Relaxed surfaces of La2Au5Ge3 (Ibam)

Miller indices refer to the conventional cell with roughly a = 10.5 Å, b = 13.0 Å, c = 6.4 Å. A slab's termination, or an adsorbate's site, needn't be the most stable one. Unless it was free, the lattice is the bulk crystal's, which may come from another functional.

A (101) slab with H added as an adsorbate (20 Au, 12 Ge, 1 H and 8 La atoms), relaxed in RPBE with the first 28 atoms held:
41
Lattice="9.0086 0 0 -0.484 8.9956 0 0 0 25.2708" pbc="T T F"
Ge 1.023 3.275 6.309
Ge 5.197 4.708 6.863
Au 5.427 7.255 6.918
Au 7.577 3.259 7.05
Au 0.694 0.96 7.394
Au 2.664 7.625 7.369
La 4.013 1.825 7.502
La 8.422 6.317 7.452
Ge 7.105 0.408 7.759
Au 2.499 4.759 7.799
Au 6.172 4.265 9.328
Ge 1.506 8.797 9.376
Au 6.191 1.509 10.007
La 0.362 2.832 10.037
Ge 3.683 3.886 10.007
Au 1.174 6.263 10.007
La 4.556 7.258 9.976
Au 7.945 8.384 10.007
Ge 7.67 5.795 10.637
Au 3.437 1.38 10.686
Ge 7.544 0.753 12.134
Au 2.768 5.168 12.085
La 5.843 3.716 12.734
Au 5.031 0.286 12.764
Ge 2.523 2.662 12.764
Au 0.015 5.039 12.764
Au 6.785 7.16 12.764
La 1.165 8.286 12.794
Ge 4.219 6.77 13.391
Au 0.101 2.216 13.462
Au 3.737 1.805 14.956
Ge 8.183 6.108 15.087
La 6.864 0.238 15.295
La 2.2 4.75 15.256
Au 5.579 5.647 15.319
Au 3.094 7.947 15.392
Au 7.932 3.385 15.799
Au 0.335 8.285 15.878
Ge 1.132 1.826 15.961
Ge 5.411 3.244 16.242
H 5.011 3.406 17.755

A (101) slab with H added as an adsorbate (20 Au, 12 Ge, 1 H and 8 La atoms), relaxed in RPBE with the first 28 atoms held:
41
Lattice="9.0086 0 0 -0.484 8.9956 0 0 0 25.2708" pbc="T T F"
Ge 1.023 3.275 6.309
Ge 5.197 4.708 6.863
Au 5.427 7.255 6.918
Au 7.577 3.259 7.05
Au 0.694 0.96 7.394
Au 2.664 7.625 7.369
La 4.013 1.825 7.502
La 8.422 6.317 7.452
Ge 7.105 0.408 7.759
Au 2.499 4.759 7.799
Au 6.172 4.265 9.328
Ge 1.506 8.797 9.376
Au 6.191 1.509 10.007
La 0.362 2.832 10.037
Ge 3.683 3.886 10.007
Au 1.174 6.263 10.007
La 4.556 7.258 9.976
Au 7.945 8.384 10.007
Ge 7.67 5.795 10.637
Au 3.437 1.38 10.686
Ge 7.544 0.753 12.134
Au 2.768 5.168 12.085
La 5.843 3.716 12.734
Au 5.031 0.286 12.764
Ge 2.523 2.662 12.764
Au 0.015 5.039 12.764
Au 6.785 7.16 12.764
La 1.165 8.286 12.794
Ge 4.216 6.751 13.425
Au 0.091 2.235 13.571
Au 3.96 1.856 14.86
Ge 8.068 6.094 15.009
La 6.766 0.2 15.343
La 2.077 4.662 15.276
Au 5.431 5.564 15.379
Au 3.034 7.949 15.413
Au 7.457 3.471 15.823
Au 0.301 8.193 15.887
Ge 0.367 1.771 16.147
H 1.69 2.602 16.618
Ge 5.006 3.334 16.624

A (101) slab with H added as an adsorbate (20 Au, 12 Ge, 1 H and 8 La atoms), relaxed in RPBE with the first 28 atoms held:
41
Lattice="9.0086 0 0 -0.484 8.9956 0 0 0 25.2708" pbc="T T F"
Ge 1.023 3.275 6.309
Ge 5.197 4.708 6.863
Au 5.427 7.255 6.918
Au 7.577 3.259 7.05
Au 0.694 0.96 7.394
Au 2.664 7.625 7.369
La 4.013 1.825 7.502
La 8.422 6.317 7.452
Ge 7.105 0.408 7.759
Au 2.499 4.759 7.799
Au 6.172 4.265 9.328
Ge 1.506 8.797 9.376
Au 6.191 1.509 10.007
La 0.362 2.832 10.037
Ge 3.683 3.886 10.007
Au 1.174 6.263 10.007
La 4.556 7.258 9.976
Au 7.945 8.384 10.007
Ge 7.67 5.795 10.637
Au 3.437 1.38 10.686
Ge 7.544 0.753 12.134
Au 2.768 5.168 12.085
La 5.843 3.716 12.734
Au 5.031 0.286 12.764
Ge 2.523 2.662 12.764
Au 0.015 5.039 12.764
Au 6.785 7.16 12.764
La 1.165 8.286 12.794
Au 0.091 2.248 13.433
Ge 4.098 6.818 13.436
Au 3.775 1.859 14.931
Ge 8.212 6.091 15.045
La 2.246 4.765 15.288
Au 5.613 5.654 15.266
La 6.88 0.23 15.384
Au 7.79 3.297 15.744
Au 3.455 7.938 15.665
Au 0.487 8.236 15.812
Ge 1.128 1.81 15.868
Ge 5.31 3.34 16.36
H 4.204 8.661 16.988

A (101) slab with OH added as an adsorbate (20 Au, 12 Ge, 1 H, 8 La and 1 O atoms), relaxed in RPBE with the first 28 atoms held:
42
Lattice="9.0086 0 0 -0.484 8.9956 0 0 0 25.2708" pbc="T T F"
Ge 1.023 3.275 6.309
Ge 5.197 4.708 6.863
Au 5.427 7.255 6.918
Au 7.577 3.259 7.05
Au 0.694 0.96 7.394
Au 2.664 7.625 7.369
La 4.013 1.825 7.502
La 8.422 6.317 7.452
Ge 7.105 0.408 7.759
Au 2.499 4.759 7.799
Au 6.172 4.265 9.328
Ge 1.506 8.797 9.376
Au 6.191 1.509 10.007
La 0.362 2.832 10.037
Ge 3.683 3.886 10.007
Au 1.174 6.263 10.007
La 4.556 7.258 9.976
Au 7.945 8.384 10.007
Ge 7.67 5.795 10.637
Au 3.437 1.38 10.686
Ge 7.544 0.753 12.134
Au 2.768 5.168 12.085
La 5.843 3.716 12.734
Au 5.031 0.286 12.764
Ge 2.523 2.662 12.764
Au 0.015 5.039 12.764
Au 6.785 7.16 12.764
La 1.165 8.286 12.794
Ge 4.227 6.748 13.417
Au 0.08 2.258 13.452
Au 3.68 1.804 14.972
Ge 8.168 6.076 15.015
La 2.199 4.71 15.288
Au 5.59 5.557 15.289
Au 2.973 7.917 15.337
Au 7.653 3.307 15.715
La 6.657 0.174 15.758
Au 0.248 8.281 15.829
Ge 0.981 1.825 15.925
Ge 5.164 3.309 16.446
O 5.69 8.635 17.736
H 5.431 8.397 18.636

A (101) slab (20 Au, 12 Ge and 8 La atoms), relaxed in RPBE with the first 28 atoms held:
40
Lattice="9.0086 0 0 -0.484 8.9956 0 0 0 25.2708" pbc="T T F"
Ge 1.023 3.275 6.309
Ge 5.197 4.708 6.863
Au 5.427 7.255 6.918
Au 7.577 3.259 7.05
Au 0.694 0.96 7.394
Au 2.664 7.625 7.369
La 4.013 1.825 7.502
La 8.422 6.317 7.452
Ge 7.105 0.408 7.759
Au 2.499 4.759 7.799
Au 6.172 4.265 9.328
Ge 1.506 8.797 9.376
Au 6.191 1.509 10.007
La 0.362 2.832 10.037
Ge 3.683 3.886 10.007
Au 1.174 6.263 10.007
La 4.556 7.258 9.976
Au 7.945 8.384 10.007
Ge 7.67 5.795 10.637
Au 3.437 1.38 10.686
Ge 7.544 0.753 12.134
Au 2.768 5.168 12.085
La 5.843 3.716 12.734
Au 5.031 0.286 12.764
Ge 2.523 2.662 12.764
Au 0.015 5.039 12.764
Au 6.785 7.16 12.764
La 1.165 8.286 12.794
Ge 4.241 6.732 13.43
Au 0.096 2.236 13.463
Au 3.696 1.764 14.973
Ge 8.072 6.084 15.02
La 6.78 0.199 15.324
La 2.177 4.688 15.275
Au 5.476 5.541 15.421
Au 3.028 7.892 15.403
Au 7.663 3.248 15.709
Ge 1.024 1.774 15.928
Au 0.266 8.22 15.856
Ge 5.21 3.208 16.458

A (101) slab with C added as an adsorbate (20 Au, 1 C, 12 Ge and 8 La atoms), relaxed in RPBE with the first 28 atoms held:
41
Lattice="9.0086 0 0 -0.484 8.9956 0 0 0 25.2708" pbc="T T F"
Ge 1.023 3.275 6.309
Ge 5.197 4.708 6.863
Au 5.427 7.255 6.918
Au 7.577 3.259 7.05
Au 0.694 0.96 7.394
Au 2.664 7.625 7.369
La 4.013 1.825 7.502
La 8.422 6.317 7.452
Ge 7.105 0.408 7.759
Au 2.499 4.759 7.799
Au 6.172 4.265 9.328
Ge 1.506 8.797 9.376
Au 6.191 1.509 10.007
La 0.362 2.832 10.037
Ge 3.683 3.886 10.007
Au 1.174 6.263 10.007
La 4.556 7.258 9.976
Au 7.945 8.384 10.007
Ge 7.67 5.795 10.637
Au 3.437 1.38 10.686
Ge 7.544 0.753 12.134
Au 2.768 5.168 12.085
La 5.843 3.716 12.734
Au 5.031 0.286 12.764
Ge 2.523 2.662 12.764
Au 0.015 5.039 12.764
Au 6.785 7.16 12.764
La 1.165 8.286 12.794
Ge 4.234 6.743 13.372
Au 0.085 2.231 13.571
Au 3.974 2.01 14.874
Ge 8.198 6.253 15.016
La 2.091 4.807 15.276
Au 3.22 8.088 15.316
La 6.984 0.34 15.351
Au 5.541 5.827 15.39
Au 7.577 3.762 15.477
Ge 1.456 1.771 15.843
Au 0.51 8.27 15.895
C 5.939 2.414 15.969
Ge 4.804 3.733 16.806

A (101) slab with C added as an adsorbate (20 Au, 1 C, 12 Ge and 8 La atoms), relaxed in RPBE with the first 28 atoms held:
41
Lattice="9.0086 0 0 -0.484 8.9956 0 0 0 25.2708" pbc="T T F"
Ge 1.023 3.275 6.309
Ge 5.197 4.708 6.863
Au 5.427 7.255 6.918
Au 7.577 3.259 7.05
Au 0.694 0.96 7.394
Au 2.664 7.625 7.369
La 4.013 1.825 7.502
La 8.422 6.317 7.452
Ge 7.105 0.408 7.759
Au 2.499 4.759 7.799
Au 6.172 4.265 9.328
Ge 1.506 8.797 9.376
Au 6.191 1.509 10.007
La 0.362 2.832 10.037
Ge 3.683 3.886 10.007
Au 1.174 6.263 10.007
La 4.556 7.258 9.976
Au 7.945 8.384 10.007
Ge 7.67 5.795 10.637
Au 3.437 1.38 10.686
Ge 7.544 0.753 12.134
Au 2.768 5.168 12.085
La 5.843 3.716 12.734
Au 5.031 0.286 12.764
Ge 2.523 2.662 12.764
Au 0.015 5.039 12.764
Au 6.785 7.16 12.764
La 1.165 8.286 12.794
Ge 4.262 6.732 13.334
Au 0.084 2.236 13.493
Au 3.875 1.75 14.94
Ge 7.966 6.221 14.972
La 1.857 4.451 15.297
La 7.157 0.574 15.402
Au 5.26 5.589 15.443
Au 3.208 7.823 15.377
C -0.008 2.477 15.716
Au 7.456 3.827 15.871
Au 0.48 7.946 15.962
Ge 1.414 1.404 16.464
Ge 5.018 3.296 16.588

A (101) slab with C added as an adsorbate (20 Au, 1 C, 12 Ge and 8 La atoms), relaxed in RPBE with the first 28 atoms held:
41
Lattice="9.0086 0 0 -0.484 8.9956 0 0 0 25.2708" pbc="T T F"
Ge 1.023 3.275 6.309
Ge 5.197 4.708 6.863
Au 5.427 7.255 6.918
Au 7.577 3.259 7.05
Au 0.694 0.96 7.394
Au 2.664 7.625 7.369
La 4.013 1.825 7.502
La 8.422 6.317 7.452
Ge 7.105 0.408 7.759
Au 2.499 4.759 7.799
Au 6.172 4.265 9.328
Ge 1.506 8.797 9.376
Au 6.191 1.509 10.007
La 0.362 2.832 10.037
Ge 3.683 3.886 10.007
Au 1.174 6.263 10.007
La 4.556 7.258 9.976
Au 7.945 8.384 10.007
Ge 7.67 5.795 10.637
Au 3.437 1.38 10.686
Ge 7.544 0.753 12.134
Au 2.768 5.168 12.085
La 5.843 3.716 12.734
Au 5.031 0.286 12.764
Ge 2.523 2.662 12.764
Au 0.015 5.039 12.764
Au 6.785 7.16 12.764
La 1.165 8.286 12.794
Ge 4.212 6.791 13.393
Au 0.114 2.214 13.496
Au 3.73 1.843 15.013
C 5.76 2.468 14.951
Ge 8.245 5.65 15.242
La 7.006 0.487 15.318
La 2.314 4.697 15.264
Au 5.648 5.942 15.351
Au 3.21 7.922 15.471
Au 0.392 7.84 15.841
Ge 1.362 1.374 15.875
Au 8.732 3.286 16.408
Ge 6.124 3.662 16.466
